Relaxed structures from a DFT study of C on Al's site in ScAl7N8 (Cm)

They can include metastable forms and reference structures, such as a clean host or a free molecule. Learned potentials proposed many of the starting structures, and made any amorphous part.

A periodic cell (Al27CN32Sc4, charge -3), relaxed in r2SCAN:
64
Lattice="-5.0116 6.3218 5.4805 5.0116 6.3218 -5.4805 -5.0257 6.3218 -5.484" pbc="T T T"
Al -0.003 11.029 -8.184
N -0.583 9.441 -7.387
Al -2.451 9.448 -7.331
Al -2.392 12.637 -7.3
N -0.5 12.66 -7.297
N 2.616 6.448 -5.582
N -2.921 9.418 -5.457
Al -4.889 9.452 -5.472
N 2.076 9.464 -5.484
N -2.879 12.64 -5.468
N -3.06 15.791 -5.506
Sc -0.001 9.225 -5.446
Sc -4.978 12.661 -5.357
N -0.498 7.389 -4.556
Al -2.438 7.726 -4.576
N -5.571 10.904 -4.558
Al -2.385 11.04 -4.565
N -0.516 11.075 -4.587
Al -2.398 14.254 -4.579
Al 2.687 7.945 -4.548
N -5.611 14.387 -4.537
N -5.541 17.283 -4.473
C 0.072 5.976 -4.393
N -5.47 8.047 -4.439
Al 0.108 7.691 -2.771
N -3.037 11.038 -2.775
Al 0.086 11.038 -2.818
Al -4.971 11.053 -2.785
Al -4.975 14.228 -2.778
N -3.039 14.261 -2.788
N 2.018 4.73 -2.657
Al 0.091 4.866 -2.676
Al -4.924 7.939 -2.695
N -3.018 7.88 -2.725
N 2.013 7.871 -2.735
N -3.138 4.722 -2.648
N -5.598 12.635 -2.169
N -0.545 12.63 -2.145
N -0.484 9.442 -1.908
Al -7.493 9.483 -1.856
N -5.609 9.508 -1.924
Al -7.416 12.628 -1.876
Al -2.434 12.663 -1.922
Al -2.411 3.16 -1.827
N -0.476 3.15 -1.81
Al -2.498 6.299 -1.788
Al -2.398 9.477 -1.849
N -0.637 6.324 -1.738
N -8.072 12.612 -0.088
Sc -0.205 12.65 -0.077
Al -4.958 6.342 0.024
N -2.914 9.549 -0.036
Al 0.01 9.508 -0.022
Sc -5.028 9.832 0.024
N -3.026 6.338 0.054
Al -2.432 4.711 0.918
N -5.527 7.93 0.892
Al -2.456 7.982 0.917
Al -2.642 11.232 0.891
Al -7.707 11.094 0.952
N -5.916 11.221 1.22
N -3.044 4.71 2.711
Al -4.934 7.919 2.673
N -3.051 7.916 2.724

A periodic cell (Al27CN32Sc4, charge -3), relaxed in r2SCAN:
64
Lattice="-5.0116 6.3218 5.4805 5.0116 6.3218 -5.4805 -5.0257 6.3218 -5.484" pbc="T T T"
Al 0.027 11.106 -8.168
N -0.708 9.617 -7.408
Al -2.555 9.487 -7.297
Al -2.462 12.633 -7.283
N -0.558 12.649 -7.271
Al -2.538 15.793 -7.308
Sc -0.007 9.251 -5.5
N 2.093 9.449 -5.458
N -3.065 9.469 -5.46
N -3.057 15.793 -5.479
N -3.111 6.305 -5.447
N 2.486 6.316 -5.387
Al -4.975 9.465 -5.423
Sc -5 12.637 -5.388
N -2.928 12.629 -5.442
Al -4.977 15.805 -5.432
Al -2.396 14.242 -4.566
Al -2.525 7.842 -4.499
Al 2.596 7.902 -4.486
N -5.624 10.946 -4.474
Al -2.419 11.016 -4.537
N -0.55 11.077 -4.549
N -5.547 8.034 -4.419
N -5.596 14.326 -4.43
N -5.542 17.24 -4.428
N -0.74 7.919 -4.312
N -3.067 10.936 -2.753
Al -0.034 11.038 -2.759
N -2.955 14.384 -2.807
Al 0.017 4.761 -2.706
N 1.92 4.759 -2.693
Al -4.984 7.882 -2.678
Al 0.006 7.864 -2.701
N 1.922 7.873 -2.688
Al -4.973 10.878 -2.736
Al -4.856 14.542 -2.733
N -3.097 4.757 -2.646
N -3.108 7.879 -2.637
N -0.678 12.619 -2.036
N -5.68 9.394 -1.904
N -5.833 12.267 -1.859
N -0.489 3.144 -1.756
Al -2.378 3.201 -1.797
Al -2.486 6.319 -1.785
N -0.606 6.31 -1.828
Al -2.424 9.443 -1.787
N -0.53 9.471 -1.755
Al -7.664 12.599 -1.774
Al -2.742 12.651 -1.779
C -4.761 12.992 -1.586
Al -4.973 6.285 0.041
N -2.915 9.484 0.05
Sc -5.011 9.576 0.03
Sc -0.263 12.635 -0.023
N -3.015 6.31 0.066
N -5.541 7.807 0.944
Al -2.489 4.693 0.972
Al -2.463 7.914 0.998
Al -2.415 11.049 0.994
Al -7.513 11.094 0.971
N -5.725 10.975 1.155
Al -5.034 7.875 2.739
N -3.15 4.702 2.752
N -3.108 7.888 2.785

A periodic cell (Al55CN64Sc8, charge -3), relaxed in r2SCAN:
128
Lattice="-10.0372 -6.3218 -0.0035 10.0372 -6.3218 0.0035 0.0141 -6.3218 10.9645" pbc="T T T"
N -2.951 -9.483 0.007
Al 0.029 -9.503 0.036
Sc -5.054 -9.446 0.013
N -8.052 -6.335 0.015
N 1.988 -6.335 0.003
Al 5.021 -6.349 0.035
N 6.996 -6.326 0.017
Sc 9.979 -6.329 0.023
N 1.967 -3.161 0.002
Al 0.049 -3.145 0.039
N -2.511 -6.319 0.096
Al -2.496 -11.043 0.945
Al 2.54 -7.905 0.915
Al 7.538 -7.936 0.947
Al 2.521 -4.772 0.928
Al 2.545 -11.096 0.957
N -0.616 -10.982 1.004
N -0.535 -8.069 1.031
Al -7.464 -7.889 0.951
Al -2.439 -7.917 0.963
N 4.439 -7.858 0.958
N 4.417 -4.865 0.993
Al -2.416 -4.725 0.967
N -0.515 -4.582 1.036
N -0.615 -1.673 1.007
N -5.684 -7.998 1.11
N -5.717 -4.7 1.122
Al -4.989 -7.89 2.737
Al 5.028 -7.918 2.725
Al -4.99 -4.775 2.734
Al 5.028 -4.758 2.746
N -3.092 -11.078 2.761
Al 0.007 -11.052 2.757
N 1.891 -11.062 2.787
N -8.137 -7.921 2.78
N -3.072 -7.889 2.776
Al 0.064 -7.936 2.75
N 1.97 -7.93 2.769
N 6.946 -7.898 2.763
N -3.068 -4.755 2.776
Al 0.065 -4.715 2.762
N 1.967 -4.728 2.78
Al 0.012 -1.604 2.756
Al 2.51 -12.652 3.634
Al -2.517 -9.475 3.635
N -0.634 -9.487 3.558
Al 2.605 -9.509 3.648
N -5.647 -6.333 3.568
Al -2.425 -6.323 3.646
Al 2.533 -6.331 3.645
N 4.414 -6.34 3.567
N -0.631 -3.164 3.571
Al -2.463 -12.651 3.654
N -0.552 -12.651 3.662
Al -7.435 -9.473 3.656
N -5.529 -9.503 3.709
N 4.511 -9.489 3.7
Al 7.521 -9.491 3.65
N -0.497 -6.327 3.668
Sc -5.019 -12.634 5.515
N -2.95 -12.639 5.484
Al 0.043 -12.649 5.492
N 1.988 -12.65 5.495
Sc -10.018 -9.487 5.483
N -7.948 -9.486 5.494
Al -4.975 -9.469 5.512
N -3.026 -9.461 5.478
Sc 0.024 -9.463 5.468
N 2.087 -9.484 5.48
Al 5.056 -9.493 5.508
N 7.007 -9.49 5.501
Sc -5.003 -6.311 5.465
N -2.932 -6.313 5.476
Al 0.047 -6.317 5.514
N 2.011 -6.317 5.513
Al -2.46 -14.217 6.43
Al 2.56 -14.23 6.436
N -0.581 -14.137 6.438
N -0.543 -11.143 6.414
Al 2.549 -11.057 6.432
Al 7.575 -11.074 6.434
Al -2.418 -11.05 6.385
Al -2.466 -7.88 6.424
Al 2.567 -7.925 6.439
Al -7.454 -11.042 6.458
N 4.437 -10.98 6.471
N -5.573 -10.941 6.512
N -5.588 -7.97 6.459
N 4.445 -8.014 6.463
N -0.588 -7.8 6.465
N -0.58 -4.835 6.473
N -2.956 -10.889 8.135
N -3.07 -14.32 8.202
Al -0.008 -14.18 8.22
N 1.899 -14.196 8.22
Al 5.039 -14.157 8.235
Al -10.014 -11.07 8.231
N -8.116 -11.068 8.242
Al -0.006 -11.09 8.214
N 1.911 -11.082 8.224
Al 5.042 -11.078 8.238
N 6.958 -11.062 8.241
Al -4.85 -10.733 8.224
Al 5.076 -8.085 8.216
N -3.08 -7.877 8.237
Al 0.017 -7.89 8.223
N 1.891 -7.918 8.216
N -0.679 -12.634 8.946
N 4.361 -9.577 9.02
N -5.718 -9.317 8.989
N -0.622 -6.318 9.023
N -0.524 -15.807 9.143
Al 2.478 -15.774 9.125
N -5.782 -13.005 9.085
Al 7.531 -12.632 9.132
Al 2.493 -9.499 9.122
Al -2.434 -15.811 9.153
Al -7.593 -12.672 9.155
Al -2.732 -12.612 9.196
Al 2.525 -12.64 9.163
N 4.465 -12.622 9.154
N -0.499 -9.463 9.151
Al -2.392 -9.44 9.151
C -4.732 -12.264 9.396
Sc -0.234 -12.649 10.944
Sc -5.02 -9.656 10.914
N 1.96 -15.825 10.963
N -2.919 -9.494 10.962

A periodic cell (Al27CN32Sc4, charge -3), relaxed in r2SCAN:
64
Lattice="-5.0116 6.3218 5.4805 5.0116 6.3218 -5.4805 -5.0257 6.3218 -5.484" pbc="T T T"
Al 0.062 11.157 -8.21
N -0.668 9.685 -7.506
Al -2.493 9.482 -7.319
Al -2.431 12.64 -7.291
N -0.526 12.695 -7.282
Sc -0.073 9.171 -5.562
N 2.438 6.326 -5.472
Sc 4.812 6.349 -5.499
N -3.036 9.479 -5.466
N 2.061 9.458 -5.464
N -2.912 12.628 -5.454
N -3.047 15.783 -5.458
N -3.109 6.265 -5.426
Al -4.959 9.478 -5.425
Sc -4.983 12.642 -5.39
Al -4.971 15.833 -5.424
Al -2.445 7.814 -4.567
N -0.533 11.076 -4.552
Al -2.406 14.223 -4.555
Al 2.569 7.907 -4.517
N -5.614 10.962 -4.47
Al -2.393 11.031 -4.549
N -5.546 17.29 -4.463
N -5.57 8.055 -4.424
N -5.582 14.336 -4.446
N -0.684 7.885 -4.224
Al 0.037 11.041 -2.78
N -3.067 4.753 -2.659
Al 0.027 4.77 -2.71
N 1.931 4.776 -2.709
Al -4.97 7.946 -2.692
N -3.088 7.915 -2.667
N 1.966 7.89 -2.678
Al -4.949 10.987 -2.738
N -3.045 11.036 -2.729
N -3.015 14.266 -2.75
Al -4.887 14.484 -2.723
Al 0.062 7.879 -2.637
N -0.585 12.633 -2.045
N -5.645 9.497 -1.909
N -5.679 12.478 -1.887
N -0.499 3.138 -1.763
Al -2.402 3.18 -1.782
Al -2.471 6.339 -1.804
N -0.589 6.31 -1.813
Al -7.518 9.501 -1.82
Al -2.404 9.467 -1.803
N -0.504 9.501 -1.752
Al -2.468 12.65 -1.835
Al -7.557 12.671 -1.735
C -5.644 13.59 -1.133
Al -4.962 6.285 0.036
N -2.898 9.495 0.03
Sc -4.992 9.569 0.037
N -3.007 6.322 0.051
N -5.557 7.807 0.949
Al -2.49 4.697 0.962
Al -2.447 7.925 0.974
Al -7.487 11.079 0.975
Al -2.415 11.075 0.965
N -5.695 10.98 1.139
Al -4.979 7.9 2.719
N -3.094 7.906 2.75
N -3.094 4.738 2.764

A periodic cell (Al27CN32Sc4, atomic moments summing to 0.6 μB), relaxed in r2SCAN:
64
Lattice="-5.0116 6.3218 5.4805 5.0116 6.3218 -5.4805 -5.0257 6.3218 -5.484" pbc="T T T"
Al 0.071 11.024 -8.219
N -0.599 9.486 -7.39
Al -2.492 9.495 -7.343
Al -2.406 12.641 -7.348
N -0.492 12.641 -7.343
N 2.501 6.32 -5.478
Sc 0.016 9.385 -5.475
Al -4.947 9.536 -5.464
N -3.008 9.501 -5.488
N 2.101 9.482 -5.499
Sc -4.987 12.641 -5.502
N -2.911 12.641 -5.51
Al -4.95 15.745 -5.466
N -3.01 15.78 -5.489
C -0.385 6.317 -5.423
N -0.626 7.555 -4.69
Al -2.569 7.849 -4.594
Al 2.647 7.918 -4.567
N -5.511 8.085 -4.484
Al -2.433 11.078 -4.549
N -0.546 11.113 -4.542
Al -2.434 14.204 -4.549
N -5.512 17.197 -4.485
N -5.573 11.022 -4.443
N -5.573 14.26 -4.442
Al 0.057 4.823 -2.825
N 1.961 4.758 -2.773
Al 0.058 7.815 -2.827
N 1.963 7.881 -2.775
Al 0.08 11.064 -2.779
N -3.038 4.722 -2.743
Al -4.94 7.934 -2.738
N -3.037 7.914 -2.744
Al -4.963 11.054 -2.653
N -3.057 11.059 -2.724
Al -4.963 14.226 -2.653
N -3.057 14.222 -2.724
N -0.6 6.319 -1.972
N -0.539 12.64 -2.048
N -0.485 3.205 -1.897
Al -2.482 6.318 -1.861
N -0.486 9.433 -1.897
Al -7.504 9.464 -1.862
N -5.611 9.473 -1.909
Al -2.404 3.162 -1.846
Al -2.404 9.475 -1.846
Al -7.536 12.641 -1.779
Al -2.424 12.641 -1.842
N -5.582 12.64 -1.491
Al -4.959 6.32 -0.001
N -3.001 6.319 -0.005
N -2.913 9.476 -0.019
Sc -4.996 9.575 0.006
N -8.123 12.641 -0.015
Sc -0.203 12.641 -0.018
N -5.64 11.402 0.793
Al -2.437 4.732 0.936
N -5.559 7.847 0.939
Al -2.437 7.906 0.936
Al -2.367 11.044 0.913
Al -7.582 11.107 0.888
N -3.029 4.744 2.746
Al -4.933 7.895 2.701
N -3.03 7.894 2.745

A periodic cell (Al27CN32Sc4, atomic moments summing to 0.6 μB), relaxed in r2SCAN:
64
Lattice="-5.0116 6.3218 5.4805 5.0116 6.3218 -5.4805 -5.0257 6.3218 -5.484" pbc="T T T"
Al 0.051 11.037 -8.187
Al -2.481 9.462 -7.352
N -0.597 9.47 -7.399
Al -2.414 12.642 -7.315
N -0.513 12.642 -7.321
Sc -0.024 9.312 -5.477
N 2.041 9.442 -5.5
Al -4.956 9.474 -5.484
N -2.994 9.47 -5.494
N -2.917 12.642 -5.491
Al -4.956 15.81 -5.484
N -2.994 15.814 -5.494
Sc -5.005 12.642 -5.376
Al -2.676 7.838 -4.573
Al 2.633 7.902 -4.553
Al -2.427 11.064 -4.561
N -0.538 11.08 -4.581
Al -2.427 14.22 -4.561
N -5.505 8.029 -4.472
N -5.612 10.913 -4.546
N -5.612 14.371 -4.546
N -5.505 17.255 -4.472
C -0.275 6.32 -4.395
N -0.698 7.551 -4.42
N -3.066 11.037 -2.772
Al -4.99 11.067 -2.772
Al 0.059 11.075 -2.798
Al -4.991 14.218 -2.771
N -3.067 14.247 -2.773
N -3.055 4.74 -2.716
N 1.967 4.749 -2.738
Al -4.961 7.926 -2.707
N -3.054 7.901 -2.716
N 1.968 7.892 -2.739
Al 0.09 4.769 -2.611
Al 0.09 7.871 -2.612
N -5.595 12.642 -2.077
N -0.61 12.642 -2.095
N -0.516 3.153 -1.856
Al -7.492 9.5 -1.872
N -5.608 9.492 -1.919
N -0.516 9.487 -1.856
Al -7.43 12.642 -1.878
Al -2.513 12.642 -1.876
Al -2.446 3.141 -1.845
Al -2.49 6.32 -1.809
N -0.591 6.32 -1.839
Al -2.445 9.499 -1.844
N -8.086 12.642 -0.074
Sc -0.206 12.642 -0.083
Al -4.963 6.32 0
N -3.021 6.32 0.019
N -2.971 9.52 -0.019
Sc -5.036 9.65 0.004
N -2.581 12.642 -0.01
Al -2.464 4.702 0.918
N -5.549 7.882 0.9
Al -2.464 7.938 0.918
Al -7.688 11.124 0.907
Al -2.379 11.06 0.927
N -5.71 11.411 1.06
N -3.067 4.726 2.718
Al -4.953 7.887 2.682
N -3.068 7.914 2.718

A periodic cell (Al55CN64Sc8, atomic moments summing to 0.6 μB), relaxed in r2SCAN:
128
Lattice="-10.0372 -6.3218 -0.0035 10.0372 -6.3218 0.0035 0.0141 -6.3218 10.9645" pbc="T T T"
N -3.005 -9.461 0.021
Al 0.038 -9.492 0.031
N 2.008 -9.508 0.026
Sc -5.07 -9.342 0.027
N -2.625 -6.322 0.038
Sc -0.162 -6.322 0.002
N 2.019 -6.322 0.017
Al 5.043 -6.322 0.023
N 7.005 -6.322 0.025
Sc -5.07 -3.302 0.027
N -3.005 -3.183 0.02
Al 0.038 -3.151 0.03
N 2.008 -3.136 0.026
Al 2.379 -11.119 0.941
Al -2.495 -11.033 0.95
Al 2.536 -7.88 0.94
Al -7.659 -7.847 0.937
Al 2.536 -4.763 0.94
N -0.597 -10.968 1
N -0.525 -8.051 1.028
Al -2.408 -7.906 0.955
N 4.447 -7.862 0.958
Al 7.542 -7.932 0.952
N 4.446 -4.782 0.957
Al -2.408 -4.738 0.954
N -0.525 -4.592 1.028
N -0.597 -1.675 0.999
N -5.707 -7.555 1.067
C -5.275 -6.322 1.075
N -5.707 -5.088 1.067
Al 5.049 -7.889 2.737
Al 5.049 -4.754 2.737
N -3.083 -11.073 2.763
N 1.92 -11.063 2.771
Al 0.001 -11.049 2.767
N -8.117 -7.903 2.767
N -3.065 -7.89 2.77
Al 0.064 -7.931 2.766
N 1.968 -7.922 2.769
N 6.955 -7.893 2.767
Al 10.038 -7.916 2.77
N -3.065 -4.754 2.77
Al 0.063 -4.713 2.766
N 1.968 -4.723 2.77
Al -4.932 -7.862 2.875
Al -4.932 -4.782 2.875
N 4.407 -6.322 3.532
N -5.541 -9.463 3.643
N -0.621 -9.484 3.566
N 4.497 -9.502 3.647
N -5.653 -6.322 3.638
N -0.621 -3.159 3.566
Al -2.456 -12.644 3.67
N -0.537 -12.643 3.678
Al 2.485 -12.644 3.688
Al -7.461 -9.476 3.661
Al -2.497 -9.489 3.657
Al 2.577 -9.489 3.665
Al 7.54 -9.477 3.66
Al -2.406 -6.322 3.673
N -0.498 -6.322 3.668
Al 2.524 -6.322 3.652
Sc 0.003 -15.806 5.496
N -2.963 -12.644 5.489
Al 0.017 -12.644 5.532
N 1.974 -12.644 5.526
N -7.964 -9.475 5.477
Al -4.977 -9.472 5.516
N -3.031 -9.477 5.5
Sc 0.003 -9.481 5.497
N 2.073 -9.49 5.48
Al 5.061 -9.493 5.52
N 7.006 -9.489 5.504
N -2.944 -6.322 5.489
Al 0.048 -6.322 5.524
N 2.003 -6.322 5.506
Sc 4.997 -6.322 5.502
Sc 5.03 -12.643 5.569
Al -2.473 -14.209 6.443
Al 2.55 -14.243 6.447
Al -2.473 -11.078 6.443
Al 7.576 -11.074 6.442
Al -7.474 -11.042 6.435
Al 2.55 -11.044 6.447
N -5.597 -10.936 6.441
N 4.44 -8.029 6.445
Al -2.462 -7.892 6.439
Al 2.564 -7.923 6.439
N -0.588 -14.14 6.472
N -0.587 -11.147 6.472
N 4.432 -10.961 6.501
N -5.605 -8.003 6.497
N -0.585 -7.808 6.473
N -0.584 -4.836 6.473
Al -4.994 -14.203 8.223
N -3.076 -14.24 8.243
Al 0.036 -14.209 8.233
N -8.121 -11.061 8.23
Al -4.994 -11.084 8.223
Al 0.036 -11.078 8.233
N -3.076 -11.048 8.243
N 6.95 -11.043 8.25
N -3.087 -7.924 8.246
Al 0.023 -7.889 8.233
N 1.916 -7.905 8.234
Al 0.023 -4.755 8.233
N 1.947 -14.222 8.253
N 1.947 -11.066 8.252
Al 5.044 -11.032 8.267
Al -4.993 -7.933 8.263
N -5.612 -12.644 8.936
N -0.589 -12.644 8.979
N -0.655 -6.322 8.999
Al 2.518 -15.818 9.12
Al -7.431 -12.644 9.106
Al -2.502 -12.644 9.147
Al 7.507 -12.644 9.117
N -5.628 -9.499 9.066
Al 2.518 -9.47 9.12
N 4.409 -9.467 9.07
Al -2.455 -15.79 9.154
N -0.53 -15.805 9.163
Al 2.556 -12.644 9.166
N 4.488 -12.644 9.154
Al -2.455 -9.498 9.153
N -0.53 -9.482 9.163
N -8.063 -12.644 10.931
Sc 9.941 -12.643 10.939

A periodic cell (Al27CN32Sc4, charge -4, atomic moments summing to 0.6 μB), relaxed in r2SCAN:
64
Lattice="-5.0116 6.3218 5.4805 5.0116 6.3218 -5.4805 -5.0257 6.3218 -5.484" pbc="T T T"
Al 0.012 11.059 -8.187
N -0.67 9.502 -7.428
Al -2.548 9.482 -7.322
N -0.571 12.625 -7.285
Al -2.499 12.653 -7.276
N 2.376 6.338 -5.478
Sc -0.046 9.395 -5.463
Al -4.992 9.458 -5.472
N -3.063 9.517 -5.474
N 2.042 9.476 -5.469
N -3.068 15.823 -5.461
Al -4.98 15.892 -5.503
N -3.169 6.436 -5.422
N -2.997 12.66 -5.443
Sc -5.1 12.634 -5.233
N -5.627 14.485 -4.614
Al -2.516 7.908 -4.501
Al 2.546 7.906 -4.525
N -5.601 8.013 -4.485
N -5.628 10.84 -4.498
Al -2.487 11.077 -4.52
N -0.599 11.156 -4.531
Al -2.472 14.25 -4.539
N -5.571 17.304 -4.45
N -0.719 7.981 -4.332
Al -5.022 14.341 -2.858
Al -4.996 7.864 -2.753
Al 0.024 11.1 -2.768
N -3.104 4.759 -2.689
Al 0.005 4.815 -2.736
N 1.918 4.776 -2.719
N -3.108 7.91 -2.654
Al -0.009 7.896 -2.688
N 1.904 7.882 -2.7
N -3.099 11.04 -2.712
N -3.105 14.292 -2.738
Al -5.047 11.029 -2.582
N -5.696 12.726 -2.624
N -0.659 12.669 -2.066
N -5.682 9.341 -1.996
Al -2.455 3.187 -1.814
N -0.549 3.177 -1.843
Al -2.491 6.33 -1.793
N -0.611 6.329 -1.806
Al -7.518 9.485 -1.821
Al -2.446 9.501 -1.802
N -0.543 9.551 -1.812
Al -2.551 12.663 -1.845
Al -7.259 12.524 -1.649
C -5.776 11.486 -0.365
Sc -5.007 9.568 -0.066
Sc -0.218 12.663 -0.064
Al -4.992 6.332 0.034
N -2.94 9.514 0.018
N -3.027 6.327 0.064
Al -2.444 11.084 0.943
Al -7.56 11.176 0.878
Al -2.45 4.704 1.006
N -5.619 7.83 0.95
Al -2.454 7.948 0.998
N -5.718 11.208 1.055
Al -4.981 7.909 2.702
N -3.107 4.721 2.787
N -3.111 7.931 2.773

A periodic cell (Al27CN32Sc4, charge -4, atomic moments summing to 0.6 μB), relaxed in r2SCAN:
64
Lattice="-5.0116 6.3218 5.4805 5.0116 6.3218 -5.4805 -5.0257 6.3218 -5.484" pbc="T T T"
Al 0.009 11.042 -8.153
N -0.728 9.505 -7.439
Al -2.574 9.47 -7.314
Al -2.472 12.638 -7.292
N -0.572 12.645 -7.291
Al -2.548 15.835 -7.313
N -3.084 6.319 -5.479
Sc 0.013 9.1 -5.541
N 2.1 9.435 -5.459
N -3.086 9.473 -5.482
N -2.939 12.628 -5.463
Al 0.024 12.601 -5.456
N -3.065 15.803 -5.489
Al -4.99 9.473 -5.441
Sc -5.017 12.635 -5.386
Al -4.978 15.809 -5.428
N 2.579 6.322 -5.341
Al -2.41 11.013 -4.563
N -0.541 11.052 -4.597
Al -2.421 14.24 -4.578
Al -2.574 7.859 -4.492
Al 2.631 7.913 -4.477
N -5.637 10.933 -4.512
N -5.616 14.34 -4.49
N -5.52 8.051 -4.408
N -5.522 17.238 -4.422
N -0.816 7.976 -4.226
N -3.069 10.972 -2.784
Al -0.045 11.049 -2.793
N -3.007 14.338 -2.825
Al -0.005 4.76 -2.701
N 1.907 4.76 -2.694
Al -5.007 7.935 -2.658
Al -0.002 7.89 -2.668
N 1.925 7.895 -2.684
Al -4.995 11.041 -2.734
Al -4.963 14.294 -2.701
N -3.117 4.752 -2.643
N -3.141 7.898 -2.614
N -5.839 12.586 -2.184
N -0.679 12.623 -2.049
N -5.689 9.51 -1.915
N -0.528 3.137 -1.772
Al -2.425 3.167 -1.819
Al -2.503 6.324 -1.793
N -0.615 6.315 -1.829
Al -2.433 9.476 -1.806
Al -7.635 12.644 -1.829
N -0.534 9.504 -1.748
Al -2.769 12.652 -1.725
C -4.711 12.943 -1.285
N -2.921 9.512 0.037
Sc -5.013 9.622 0.026
Sc -0.25 12.637 -0.031
N -3.032 6.315 0.05
N -5.565 7.819 0.902
Al -2.497 4.694 0.953
Al -2.475 7.927 0.971
Al -2.39 11.049 1.003
Al -7.539 11.102 0.964
N -5.757 10.979 1.168
N -3.16 4.723 2.733
Al -5.07 7.88 2.707
N -3.172 7.919 2.74

A periodic cell (Al27CN32Sc4, charge -4, atomic moments summing to 0.5 μB), relaxed in r2SCAN:
64
Lattice="-5.0116 6.3218 5.4805 5.0116 6.3218 -5.4805 -5.0257 6.3218 -5.484" pbc="T T T"
Al 0.026 11.036 -8.097
N -0.65 9.461 -7.377
Al -2.52 15.797 -7.366
Al -2.512 9.485 -7.337
Al -2.461 12.641 -7.296
N -0.555 12.674 -7.285
N 2.592 6.409 -5.532
Al -4.931 9.456 -5.456
N -3.011 9.47 -5.493
N -2.937 12.625 -5.454
N -2.995 15.731 -5.535
Al -4.934 15.822 -5.494
Sc -0.091 9.193 -5.378
N 2.032 9.45 -5.426
Sc -5.032 12.684 -5.34
N -0.463 7.212 -4.577
Al -2.362 7.799 -4.553
N -5.624 10.918 -4.564
Al -2.4 11.017 -4.556
N -0.531 11.131 -4.584
Al -2.427 14.218 -4.559
C -0.029 5.805 -4.497
Al 2.65 7.941 -4.522
N -5.659 14.439 -4.541
N -5.512 8.043 -4.431
N -4.994 17.295 -4.437
Al 0.009 7.813 -2.794
Al -5.003 11.066 -2.791
N -3.072 11.056 -2.764
Al 0.033 11.054 -2.806
Al -5.025 14.264 -2.777
N -3.083 14.269 -2.759
N 1.932 4.751 -2.682
Al -4.945 7.935 -2.698
N -3.045 7.893 -2.686
N 1.941 7.869 -2.738
Al -0.025 4.828 -2.645
N -3.126 4.739 -2.489
N -5.639 12.656 -2.213
N -0.584 12.646 -2.105
N -5.656 9.51 -1.979
Al -7.448 12.661 -1.859
Al -2.464 12.663 -1.895
N -0.534 3.132 -1.778
Al -2.454 3.158 -1.761
Al -2.496 6.33 -1.755
N -0.626 6.37 -1.768
Al -2.446 9.514 -1.809
N -0.524 9.506 -1.814
N -8.062 12.7 -0.085
Al -4.97 6.359 0.03
N -3.045 9.612 0
Sc -5.245 9.783 0.004
Sc -0.203 12.64 -0.039
N -3.032 6.38 0.078
Al -2.485 4.722 0.936
N -5.566 7.897 0.931
Al -2.512 8.052 0.93
Al -3.182 11.364 0.856
Al -7.935 11.114 1
N -6.073 11.133 1.287
N -3.093 4.728 2.732
Al -4.969 7.92 2.699
N -3.093 7.942 2.729

A periodic cell (Al27CN32Sc4, charge +1), relaxed in HSE06:
64
Lattice="-5.0116 6.3218 5.4805 5.0116 6.3218 -5.4805 -5.0257 6.3218 -5.484" pbc="T T T"
Al 0.03 11.082 -8.224
N -0.6 9.517 -7.411
Al -2.487 9.473 -7.311
Al -2.411 12.664 -7.26
N -0.502 12.664 -7.294
Sc -0.022 9.415 -5.487
Al -4.977 9.451 -5.467
N 2.023 9.494 -5.486
N -2.962 12.664 -5.452
Al -4.977 15.876 -5.469
N -2.96 9.435 -5.437
Sc -5.043 12.666 -5.383
N -2.961 15.894 -5.436
N 1.606 6.344 -5.237
C 0.23 6.344 -4.838
N -5.609 10.912 -4.551
N -5.609 14.417 -4.55
N -0.399 7.541 -4.512
Al -2.438 7.82 -4.533
N -5.644 7.957 -4.515
Al 2.512 7.979 -4.478
Al -2.451 11.086 -4.533
N -0.563 11.132 -4.523
Al -2.451 14.243 -4.533
N -5.642 17.372 -4.517
Al -5.006 11.056 -2.783
Al -5.006 14.272 -2.783
N -3.043 4.769 -2.739
N 1.964 4.764 -2.662
Al -4.981 7.926 -2.741
N -3.043 7.917 -2.739
N 1.964 7.921 -2.661
N -3.089 11.044 -2.731
Al 0.004 11.116 -2.745
N -3.089 14.284 -2.731
Al 0.086 4.801 -2.619
Al 0.086 7.885 -2.618
N -5.552 12.664 -2.112
N -0.596 6.342 -1.86
N -5.614 9.491 -1.929
N -0.522 9.502 -1.851
Al -7.373 12.666 -1.885
Al -2.664 12.664 -1.872
N -0.743 12.665 -1.908
Al -2.445 3.185 -1.827
N -0.52 3.185 -1.849
Al -2.49 6.343 -1.808
Al -7.501 9.535 -1.83
Al -2.446 9.501 -1.825
Al -4.967 6.344 0.034
N -3.016 6.341 0.031
N -2.989 9.514 -0.003
Sc -5.034 9.594 -0.005
Sc -9.994 12.666 -0.043
N -7.935 12.664 -0.045
Al -2.47 7.95 0.95
Al -7.448 11.187 0.948
Al -2.471 4.734 0.951
N -5.575 7.877 0.959
Al -2.499 11.031 1.001
N -5.41 11.47 0.968
Al -5.007 7.892 2.737
N -3.099 4.773 2.762
N -3.099 7.915 2.761
